Relaxed point defects in Zr15N16 (P-1)

Each is one defect in a periodic cell, named by the atoms that it adds and removes. Nearby atoms may have rearranged, and its site needn't be the most stable one. Unless it was free, the lattice is the bulk crystal's, which may come from another functional.

One interstitial H atom (HN32Zr30), relaxed in r2SCAN with the lattice free:
63
Lattice="-3.7288 -8.3474 -0.0008 -5.5987 2.4955 -8.1952 1.8843 -5.8522 -8.1916" pbc="T T T"
Zr -7.368 -9.178 -14.36
Zr -4.66 -7.926 -13.378
N -5.557 -10.034 -13.31
N -3.719 -5.855 -13.333
Zr -2.78 -3.777 -13.336
N -2.788 -8.77 -12.292
N -0.923 -4.596 -12.29
Zr -1.884 -6.682 -12.239
N -5.617 -7.517 -11.283
N -3.731 -3.338 -11.263
Zr -6.498 -9.624 -11.216
Zr -4.657 -5.428 -11.249
N -4.61 -10.451 -10.324
Zr -3.828 -8.375 -10.2
N -2.826 -6.262 -10.215
Zr -1.86 -4.111 -10.189
N -1.934 -9.154 -9.256
N -3.825 -0.804 -9.264
Zr -2.789 -11.219 -9.197
Zr -6.565 -7.172 -9.197
Zr -1.021 -7.121 -9.241
N -5.597 -5.008 -9.212
N 0.017 -5.02 -9.215
Zr -4.665 -2.86 -9.201
N -0.961 -12.209 -8.193
N 0.917 -7.997 -8.198
N -4.637 -7.879 -8.199
Zr 1.869 -5.866 -8.193
Zr -3.735 -5.844 -8.191
N -2.825 -3.808 -8.196
H -6.969 -0.598 -8.181
Zr -2.792 -8.826 -7.195
N -7.478 -6.682 -7.18
N -1.87 -6.678 -7.181
Zr -6.514 -4.526 -7.197
Zr -0.9 -4.53 -7.198
Zr -4.577 -0.507 -7.156
N -3.634 -10.887 -7.135
N -5.52 -2.532 -7.14
Zr -5.593 -7.568 -6.201
N -4.658 -5.422 -6.185
N 0.955 -5.429 -6.184
Zr -3.636 -3.33 -6.189
N -0.961 -9.585 -6.083
Zr -0.029 -7.542 -6.095
N -2.829 -1.25 -6.074
Zr -0.955 -2.069 -5.2
N -3.725 -8.351 -5.131
Zr -2.799 -6.263 -5.136
N -1.841 -4.178 -5.112
Zr 0.024 -5.012 -4.152
N -2.788 -11.269 -4.111
Zr -1.884 -9.176 -4.053
N -0.935 -7.09 -4.08
Zr -5.572 -5.01 -4.15
Zr -4.68 -7.921 -3.061
N -3.744 -5.835 -3.066
N -1.894 -1.66 -3.091
Zr -2.798 -3.762 -3.017
N -0.894 -4.591 -2.119
Zr -0.053 -2.527 -2.122
N -2.82 -8.768 -2.017
Zr -1.872 -6.621 -2.029
